Relaxed structures from a DFT study of randomly placed interstitial O atoms in TiAl (P4/mmm); 2.9 per 100 lattice sites

They can include metastable forms, forms that only their symmetry keeps from distorting, and reference structures, such as a clean host or a free molecule. Many lattices were held, and may come from another functional. Learned potentials proposed many of the starting structures, and made any amorphous part.

A periodic cell (102 Al, 6 O and 102 Ti atoms), relaxed in PBEsol with the lattice free:
210
Lattice="0.0065 11.2041 -8.1264 -14.016 -2.811 -4.0656 -5.6007 8.4047 12.1963" pbc="T T T"
Ti -12.68 7.06 -10.148
Al -14.071 5.603 -8.096
Al -14.02 8.411 -8.129
Al -8.387 8.422 -8.128
Al -5.596 8.411 -8.136
Al -11.211 8.456 -8.113
Al -11.212 5.602 -7.954
Ti -15.399 9.798 -6.155
Ti -12.621 1.374 -6.099
Ti -12.625 4.18 -6.146
Ti -9.792 4.188 -6.134
Ti -6.992 4.202 -6.085
Ti -15.425 7.002 -6.079
Ti -12.619 7.018 -6.136
Ti -9.79 7.02 -6.149
Ti -6.999 7.007 -6.091
Ti -4.23 7.027 -6.098
Ti -12.606 9.823 -6.086
Ti -9.796 9.807 -6.103
Ti -7.003 9.792 -6.106
Ti -4.212 9.804 -6.075
Ti -1.441 9.811 -6.091
Ti -9.84 12.578 -6.078
Ti -6.987 12.57 -6.087
Ti -4.201 12.582 -6.083
Ti -1.401 12.6 -6.089
Al -16.797 11.219 -4.204
Al -14.016 0.002 -4.053
Al -11.208 0.005 -4.069
Al -13.998 2.793 -4.069
Al -11.214 2.807 -4.097
Al -8.403 2.798 -4.089
Al -5.597 2.799 -4.068
Al -13.987 5.601 -4.082
Al -11.206 5.606 -4.096
Al -8.411 5.608 -4.084
Al -5.577 5.6 -4.068
Al -0.042 5.583 -4.052
Al -14.001 8.407 -4.078
Al -11.2 8.392 -4.076
Al -8.407 8.392 -4.059
Al -14.033 11.203 -4.067
Al -11.216 11.195 -4.057
Al -5.609 11.187 -4.054
Al -2.803 11.193 -4.061
Al -14.031 13.998 -4.06
Al -5.576 13.989 -4.051
Al -5.611 8.395 -4.049
Al -2.823 8.381 -4.048
Al -8.406 11.154 -4.026
Al -11.256 14.004 -4.028
Al -2.818 5.603 -3.908
Al -8.41 13.999 -3.831
Ti -12.594 1.411 -2.051
Ti -9.807 1.407 -2.097
Ti -7.003 1.396 -2.081
Ti -15.383 4.204 -2.069
Ti -9.812 4.204 -2.09
Ti -7.006 4.203 -2.081
Ti -15.391 7.002 -2.07
Ti -15.383 12.589 -2.058
Ti -9.83 12.584 -2.051
Ti -4.192 12.598 -2.067
Ti -12.611 -1.37 -2.043
Ti -9.798 -1.363 -2.029
Ti -7.003 -1.396 -2.03
Ti -15.402 1.391 -2.028
Ti -4.206 1.4 -2.04
Ti -12.59 4.202 -2.04
Ti -4.215 4.189 -1.973
Ti -1.399 4.191 -1.992
Ti -12.601 6.998 -2.037
Ti -9.809 6.987 -2.019
Ti -7.011 6.989 -2.029
Ti -4.219 7.001 -1.964
Ti -1.409 7.007 -1.971
Ti -15.389 9.775 -2.033
Ti -12.603 9.795 -2.048
Ti -9.811 9.781 -2.014
Ti -6.999 9.786 -2.005
Ti -4.203 9.8 -2.028
Ti -12.62 12.595 -2.008
Ti -6.989 12.588 -2.046
Ti -18.222 15.419 -1.965
Ti -12.616 15.395 -2.001
O -16.796 13.976 -1.578
O -16.802 11.219 -1.508
Al -8.413 2.798 -0.142
Al -16.765 5.595 -0.056
Al -13.992 -0.001 -0.023
Al -11.207 0.018 -0.005
Al -8.408 0.032 0.004
Al -5.606 -0.001 -0.006
Al -2.825 0.004 0.005
Al -0.021 0.018 0.024
Al -13.989 2.806 -0.032
Al -11.185 2.8 -0.001
Al -5.634 2.784 0.008
Al -2.807 2.79 0.016
Al -14.001 5.598 -0.02
Al -11.214 5.591 -0.008
Al -8.417 5.568 0.002
Al -5.619 5.592 0.012
Al -2.795 5.593 0.014
Al -16.796 8.351 0.032
Al -14.001 8.383 0
Al -11.219 8.393 -0.006
Al -8.408 8.389 0
Al -5.606 8.402 0.015
Al -2.8 8.416 0.01
Al -11.202 11.191 0
Al -8.404 11.208 -0.006
Al -5.593 11.207 -0.003
Al -2.787 11.239 -0.006
Al -11.185 13.999 0.005
Al -8.394 14.008 -0.003
Al -5.578 14.013 -0.011
Al -8.386 16.8 0.005
Al -13.962 11.175 0.051
Al -13.982 13.999 0.063
Al -16.797 16.837 0.065
Al -16.802 11.179 0.325
Al -16.804 14.015 0.254
Ti -15.395 1.399 1.925
Ti -12.623 1.408 2.022
Ti -15.398 4.195 1.987
Ti -12.626 4.194 2.02
Ti -9.847 4.222 2.04
Ti -7 4.204 2.025
Ti -4.2 4.175 2.017
Ti -12.619 6.987 2.036
Ti -9.831 6.998 2.007
Ti -7.038 6.984 2.035
Ti -4.185 6.993 2.029
Ti -18.23 9.746 2.045
Ti -15.377 9.736 2.034
Ti -9.816 9.786 2.002
Ti -7.013 9.814 2.026
Ti -4.173 9.832 2.034
Ti -12.57 12.588 2.035
Ti -9.806 12.583 2.049
Ti -6.988 12.609 2.035
Ti -4.195 12.601 1.999
Ti -12.579 15.412 2.026
Ti -9.8 15.42 2.045
Ti -4.202 15.406 1.979
Ti -15.4 6.962 2.051
Ti -12.587 9.779 2.056
Ti -18.288 12.558 2.08
Ti -15.333 12.562 2.067
Ti -6.971 15.427 2.055
Ti -15.349 15.473 2.062
Ti -6.996 18.21 2.075
O -8.424 2.791 2.446
O -16.812 14.017 2.361
Al -5.601 8.403 3.803
Al -8.401 14.007 3.835
Al -16.811 2.778 3.921
Al -2.797 2.79 4.037
Al -5.61 5.568 4.011
Al -2.784 5.607 4.019
Al -8.446 8.398 4.032
Al -8.4 11.164 4.032
Al -5.596 11.238 4.031
Al -11.224 14.004 4.04
Al -8.417 16.845 4.043
Al -16.841 5.555 4.068
Al -14.012 5.585 4.072
Al -11.221 5.601 4.074
Al -8.419 5.637 4.091
Al -16.809 8.366 4.079
Al -14 8.376 4.082
Al -11.205 8.388 4.072
Al -16.806 11.143 4.083
Al -13.987 11.177 4.078
Al -11.195 11.186 4.07
Al -13.957 14.007 4.085
Al -5.598 14.003 4.085
Al -5.625 16.805 4.128
O -5.611 8.408 5.643
O -8.415 13.994 5.681
Ti -4.196 4.206 6.013
Ti -4.173 6.99 6.018
Ti -15.4 4.221 6.086
Ti -9.825 4.217 6.081
Ti -6.987 4.211 6.073
Ti -15.414 6.987 6.104
Ti -12.606 6.988 6.107
Ti -9.812 7.013 6.127
Ti -7.02 6.987 6.111
Ti -15.406 9.778 6.105
Ti -12.594 9.792 6.1
Ti -9.8 9.792 6.118
Ti -7.024 9.819 6.106
Ti -4.171 9.798 6.106
Ti -9.821 12.568 6.091
Ti -6.99 12.581 6.126
Ti -7.025 15.434 6.124
Ti -18.211 6.994 6.155
Al -14.003 5.612 8.141
Al -11.205 5.602 8.132
Al -5.567 5.639 8.118
Al -14.002 8.396 8.119
Al -11.206 8.4 8.13
Al -8.375 8.408 8.132
Al -8.406 11.22 8.139
Al -5.604 11.163 8.143
Al -5.593 8.402 8.269
Ti -9.805 7.016 10.137
Ti -7.012 9.809 10.218

A periodic cell (102 Al, 6 O and 102 Ti atoms), relaxed in PBEsol with the lattice free:
210
Lattice="-0.002 8.4082 -12.1889 -14.0198 -2.8026 -4.0652 -5.6064 11.2107 8.125" pbc="T T T"
Ti -12.618 7.008 -14.217
Ti -9.828 6.99 -14.21
Al -14.004 2.811 -12.189
Al -14.01 5.615 -12.181
Al -11.215 5.601 -12.187
Al -8.425 5.595 -12.188
Al -14.017 8.413 -12.187
Al -11.222 8.397 -12.188
Al -8.405 8.411 -12.19
Al -2.81 8.409 -12.182
Al -16.809 11.216 -12.183
Al -5.609 8.412 -12.049
Ti -12.602 4.201 -10.163
Ti -9.812 4.2 -10.164
Ti -12.604 7.011 -10.165
Ti -9.812 6.998 -10.151
Ti -15.412 9.827 -10.153
Ti -12.618 9.804 -10.153
Ti -15.419 12.618 -10.163
Ti -12.634 12.594 -10.163
Ti -15.396 7.035 -10.134
Ti -7.03 6.996 -10.14
Ti -4.199 7.021 -10.107
Ti -1.392 7.027 -10.118
Ti -9.827 9.777 -10.119
Ti -7.008 9.793 -10.072
Ti -4.193 9.827 -10.108
Ti -1.401 9.813 -10.142
Ti -9.856 12.565 -10.12
Al -5.618 5.597 -8.252
Al -13.976 5.612 -8.155
Al -14.006 2.798 -8.134
Al -11.214 2.802 -8.133
Al -8.424 2.795 -8.129
Al -11.213 5.602 -8.131
Al -8.41 5.595 -8.113
Al -2.802 5.616 -8.112
Al -14.012 8.417 -8.128
Al -11.223 8.398 -8.121
Al -8.429 8.392 -8.109
Al -5.61 8.399 -8.097
Al -2.787 8.432 -8.103
Al -16.818 8.459 -8.147
Al -16.82 11.229 -8.126
Al -14.023 11.213 -8.122
Al -11.236 11.188 -8.114
Al -8.422 11.167 -8.091
Al -5.593 11.217 -8.103
Al -2.791 11.226 -8.109
Al -16.827 14.023 -8.126
Al -14.036 14.002 -8.125
Al -11.268 13.994 -8.109
Al -5.559 14.018 -8.103
Al -8.417 13.97 -7.954
O -8.426 16.859 -6.496
Ti -12.633 1.396 -6.11
Ti -9.851 1.376 -6.099
Ti -7.019 1.388 -6.084
Ti -15.389 4.185 -6.099
Ti -12.619 4.206 -6.102
Ti -9.845 4.212 -6.078
Ti -7.032 4.188 -6.113
Ti -4.172 4.195 -6.121
Ti -1.381 4.201 -6.119
Ti -15.386 7.039 -6.099
Ti -12.612 7.003 -6.089
Ti -9.842 7.009 -6.095
Ti -7.049 7.035 -6.092
Ti -4.179 7.042 -6.109
Ti -1.37 7.003 -6.078
Ti -15.42 9.824 -6.092
Ti -12.625 9.802 -6.092
Ti -9.833 9.797 -6.082
Ti -7.022 9.818 -6.102
Ti -4.213 9.847 -6.069
Ti -18.225 12.626 -6.104
Ti -15.425 12.612 -6.091
Ti -12.633 12.599 -6.083
Ti -9.833 12.585 -6.117
Ti -6.998 12.605 -6.109
Ti -4.195 12.635 -6.086
Ti -18.225 15.419 -6.088
Ti -15.428 15.413 -6.09
Ti -12.639 15.398 -6.077
Ti -9.853 15.394 -6.114
Ti -6.979 15.419 -6.13
Ti -4.191 15.433 -6.088
Ti -12.656 18.177 -6.088
O -5.606 5.617 -5.703
Al -8.433 2.783 -4.313
Al -2.79 8.425 -4.274
Al -14.014 -2.791 -4.055
Al -8.461 -0.052 -4.128
Al -14.018 0.002 -4.055
Al -11.23 -0.006 -4.068
Al -14.02 2.799 -4.065
Al -11.262 2.788 -4.093
Al -5.565 2.796 -4.104
Al -2.782 2.802 -4.076
Al -14.037 5.604 -4.071
Al -11.238 5.603 -4.064
Al -8.459 5.639 -4.068
Al -2.757 5.575 -4.068
Al -16.818 8.405 -4.079
Al -14.017 8.412 -4.058
Al -11.231 8.407 -4.055
Al -8.435 8.426 -4.06
Al -5.648 8.458 -4.062
Al -16.819 11.218 -4.067
Al -14.022 11.206 -4.055
Al -11.223 11.205 -4.055
Al -8.421 11.22 -4.061
Al -5.615 11.234 -4.059
Al -16.82 14.012 -4.064
Al -14.027 14.003 -4.06
Al -11.216 14.001 -4.069
Al -8.412 14.034 -4.079
Al -5.611 14.035 -4.068
Al -11.207 16.826 -4.07
Al -5.623 16.831 -4.069
Al -16.814 5.61 -3.934
Al -5.603 5.613 -3.859
Al -8.407 16.825 -3.929
O -5.616 -0.001 -2.5
O -8.406 2.771 -2.49
O -2.801 8.417 -2.424
Ti -9.845 4.196 -2.058
Ti -7.031 7.03 -2.076
Ti -12.621 15.403 -2.065
Ti -15.42 1.405 -2.034
Ti -12.628 1.401 -2.029
Ti -9.846 1.36 -2.021
Ti -7.01 1.39 -1.977
Ti -4.167 1.426 -2.013
Ti -1.39 1.417 -2.022
Ti -15.413 4.197 -2.002
Ti -12.626 4.198 -2.03
Ti -6.981 4.204 -2.039
Ti -4.182 4.194 -2.047
Ti -1.392 4.191 -2.022
Ti -15.418 7.011 -2.008
Ti -12.626 6.997 -2.025
Ti -9.837 7.014 -2.041
Ti -4.226 6.991 -2.012
Ti -18.22 9.814 -2.047
Ti -15.428 9.805 -2.031
Ti -12.623 9.803 -2.023
Ti -9.818 9.805 -2.03
Ti -7.028 9.825 -2.016
Ti -4.227 9.851 -2.028
Ti -18.221 12.614 -2.036
Ti -15.422 12.611 -2.03
Ti -12.618 12.607 -2.04
Ti -9.817 12.615 -2.019
Ti -7.012 12.629 -2.029
Ti -4.202 12.638 -2.038
Ti -9.812 15.404 -2.022
Ti -7.001 15.429 -1.992
Al -8.416 5.574 -0.15
Al -14.016 2.796 0
Al -11.204 2.786 -0.006
Al -5.61 2.782 0.002
Al -2.792 2.805 0.011
Al -16.815 5.607 -0.002
Al -14.023 5.595 -0.002
Al -11.214 5.584 0.004
Al -5.616 5.6 0.009
Al -2.795 5.618 -0.006
Al -16.828 8.41 -0.008
Al -14.032 8.397 -0.01
Al -11.228 8.4 0.002
Al -8.413 8.393 0.01
Al -5.594 8.414 -0.008
Al -19.618 11.213 -0.013
Al -16.832 11.206 -0.012
Al -14.028 11.202 -0.007
Al -11.221 11.206 -0.004
Al -8.41 11.218 -0.006
Al -5.6 11.231 -0.015
Al -11.22 14.021 0.002
Al -8.398 14.017 -0.013
Al -5.591 14.025 -0.011
Al -8.405 2.799 0.147
Ti -4.182 4.207 2.044
Ti -18.217 7.02 2.024
Ti -15.429 7.003 2.024
Ti -12.651 6.973 2.006
Ti -9.856 6.997 2.034
Ti -4.19 7.001 2.046
Ti -18.232 9.814 2.031
Ti -15.453 9.788 2.005
Ti -12.653 9.771 2.02
Ti -9.815 9.811 2.036
Ti -6.98 9.837 2.018
Ti -4.194 9.825 2.047
Ti -9.783 12.63 2.013
Ti -6.98 12.631 1.999
Ti -6.955 4.175 2.071
Ti -6.968 7.027 2.054
O -8.404 5.577 2.361
Al -8.408 8.455 3.849
Al -11.218 11.199 3.798
Al -11.27 8.365 4.003
Al -5.561 8.427 4.04
Al -8.37 11.258 3.997
Al -16.832 8.407 4.063
Al -14.038 8.389 4.054
Al -5.598 11.225 4.053
Ti -6.973 9.858 6.104
Ti -9.824 9.831 6.16

A periodic cell (102 Al, 6 O and 102 Ti atoms), relaxed in PBEsol with the lattice free:
210
Lattice="11.1997 8.3997 -4.063 -5.6081 11.2127 8.1303 8.4068 -2.806 12.1957" pbc="T T T"
Ti 9.824 6.987 -2.018
Ti 9.831 9.83 -2.021
Al 8.412 8.403 -0.253
Al 5.595 5.584 -0.144
Al 0.005 0.007 0.003
Al 2.797 2.798 -0.006
Al 8.379 5.563 -0.029
Al 5.56 8.367 -0.031
Al 11.25 8.41 -0.022
Al 8.414 11.25 -0.03
O 8.425 8.403 1.579
Ti 1.417 1.408 2.022
Ti 4.194 1.392 2.034
Ti 1.385 4.199 2.031
Ti 4.165 4.166 2.036
Ti 7.029 4.173 2.042
Ti 1.384 6.997 2.031
Ti 4.169 7.03 2.044
Ti 9.829 6.982 2.037
Ti 12.606 7.006 2.045
Ti 4.191 9.806 2.028
Ti 6.983 9.819 1.955
Ti 9.83 9.833 2.048
Ti 6.999 12.618 1.995
Ti 6.993 15.413 2.029
Ti 9.805 4.209 2.06
Ti 7.009 7.006 2.073
Ti 15.391 7.006 2.077
Ti 12.609 9.8 2.054
Ti 9.791 12.616 2.052
O 5.585 5.59 2.431
Al 5.6 11.219 3.928
Al 2.807 0 4.072
Al 0.004 2.81 4.072
Al 2.792 2.793 4.075
Al 5.592 2.765 4.1
Al 8.402 2.801 4.074
Al -2.794 5.619 4.066
Al -0.015 5.605 4.07
Al 2.749 5.592 4.089
Al 8.439 5.624 4.1
Al 11.212 5.605 4.087
Al 14.009 5.591 4.081
Al -0.026 8.398 4.064
Al 2.78 8.401 4.061
Al 11.184 8.396 4.078
Al 13.997 8.4 4.082
Al 5.633 8.47 4.094
Al 2.806 11.224 4.066
Al 8.361 11.181 4.068
Al 11.196 11.204 4.085
Al 2.793 14.004 4.065
Al 5.597 13.994 4.069
Al 8.388 14.015 4.067
Al 5.601 16.817 4.065
Al 8.41 8.414 4.212
Al 5.591 5.587 4.287
Ti 4.18 7.012 6.039
Ti 1.372 9.813 6.043
Ti 1.388 15.391 6.048
Ti 4.196 1.387 6.12
Ti 7.002 1.396 6.106
Ti 1.38 4.197 6.11
Ti 4.172 4.187 6.094
Ti 7.014 4.187 6.082
Ti 9.809 4.182 6.092
Ti 12.615 4.179 6.098
Ti -1.411 7.011 6.1
Ti 1.371 6.999 6.084
Ti 6.99 7.006 6.112
Ti 12.626 6.985 6.125
Ti 15.43 6.994 6.068
Ti -1.41 9.808 6.109
Ti 4.163 9.8 6.056
Ti 12.624 9.802 6.116
Ti -1.41 12.611 6.086
Ti 1.378 12.605 6.09
Ti 4.16 12.644 6.1
Ti 6.998 12.639 6.092
Ti 9.773 12.6 6.11
Ti 4.194 15.414 6.074
Ti 6.977 15.428 6.09
Ti 9.761 15.434 6.121
Ti 7.007 18.214 6.089
Ti 9.802 6.976 6.176
Ti 7.009 9.808 6.176
Ti 9.796 9.808 6.158
O 5.565 11.218 6.532
Al 11.222 8.392 7.944
Al 11.191 14.01 7.896
Al 2.788 8.417 7.998
Al 5.617 -0.002 8.133
Al 8.412 -0.01 8.125
Al 2.803 2.801 8.135
Al 5.611 2.798 8.126
Al 8.407 2.787 8.127
Al 11.2 2.779 8.117
Al 13.997 2.783 8.123
Al 11.208 5.548 8.105
Al -0.017 5.605 8.14
Al 2.801 5.617 8.133
Al 5.592 5.591 8.122
Al 8.388 5.57 8.129
Al 14.021 5.597 8.126
Al 16.82 5.612 8.144
Al -2.812 8.412 8.123
Al -0.001 8.415 8.137
Al 8.375 8.385 8.128
Al 14.058 8.392 8.107
Al 16.818 8.394 8.133
Al -2.813 11.22 8.121
Al -0.019 11.215 8.126
Al 11.212 11.205 8.085
Al 14.025 11.195 8.124
Al -0.016 14.024 8.134
Al 2.783 14.014 8.129
Al 8.35 14.026 8.109
Al 5.589 16.818 8.133
Al 8.379 16.83 8.135
Al 5.56 8.363 8.171
Al 2.741 11.193 8.165
Al 8.429 11.224 8.163
Al 5.582 14.057 8.162
Al 5.598 11.234 8.371
O 11.193 14.016 9.734
O 11.214 8.392 9.817
Ti 12.596 1.381 10.118
Ti 4.219 4.189 10.149
Ti 12.591 4.175 10.12
Ti 15.397 4.183 10.123
Ti 1.373 6.991 10.131
Ti 9.771 6.954 10.134
Ti 12.628 6.953 10.143
Ti -1.421 9.826 10.138
Ti 7.013 9.787 10.125
Ti 7.015 -1.405 10.163
Ti 4.222 1.401 10.152
Ti 7.015 1.392 10.152
Ti 9.808 1.391 10.153
Ti 1.419 4.191 10.174
Ti 7.01 4.189 10.161
Ti 9.806 4.173 10.163
Ti 4.216 6.976 10.18
Ti 6.998 6.983 10.17
Ti 15.4 7.017 10.203
Ti 1.361 9.834 10.176
Ti 4.202 9.827 10.151
Ti 9.786 9.822 10.163
Ti 12.642 9.831 10.161
Ti 15.426 9.813 10.164
Ti 1.371 12.617 10.169
Ti 4.17 12.643 10.151
Ti 7.008 12.635 10.161
Ti 9.782 12.596 10.176
Ti 12.624 12.594 10.158
Ti 6.988 15.427 10.183
Ti 9.761 15.43 10.162
O 2.789 8.404 10.594
Al 8.412 -0.002 12.188
Al 5.618 2.794 12.187
Al 8.409 2.792 12.19
Al 11.219 2.79 12.204
Al 2.837 5.566 12.192
Al 5.616 5.585 12.194
Al 8.41 5.592 12.192
Al 11.192 5.603 12.186
Al -0.052 8.449 12.197
Al 5.643 8.408 12.214
Al 8.422 8.393 12.185
Al 13.982 8.409 12.173
Al -0.021 11.214 12.205
Al 2.794 11.247 12.221
Al 5.602 11.208 12.185
Al 8.395 11.2 12.195
Al 11.198 11.219 12.182
Al 14.01 11.218 12.19
Al 5.602 14.005 12.199
Al 8.424 14.008 12.202
Al 13.991 14.008 12.192
Al 11.204 16.786 12.193
Al 11.184 8.395 12.326
Al 11.2 14.004 12.343
Al 2.8 8.408 12.429
Ti 7.016 1.412 14.221
Ti 4.217 4.194 14.232
Ti 7.003 4.197 14.222
Ti 4.225 6.986 14.198
Ti 7.013 6.995 14.217
Ti 1.384 9.826 14.21
Ti 4.219 9.823 14.206
Ti 7.01 9.798 14.235
Ti 12.596 9.819 14.2
Ti 4.199 12.61 14.229
Ti 6.996 12.594 14.229
Ti 1.416 7.022 14.254
Ti 9.795 6.991 14.275
Ti 9.793 9.804 14.251
Ti 9.798 12.596 14.278
Ti 12.61 12.603 14.276
Ti 9.805 15.414 14.286
Ti 12.613 15.418 14.257
Al 5.602 5.607 16.26
Al 2.815 8.413 16.254
Al 5.599 8.398 16.255
Al 8.387 8.402 16.259
Al 5.595 11.194 16.252
Al 8.39 11.192 16.254
Al 11.208 14.011 16.266
Ti 4.201 7.008 18.303
Ti 4.2 9.806 18.296
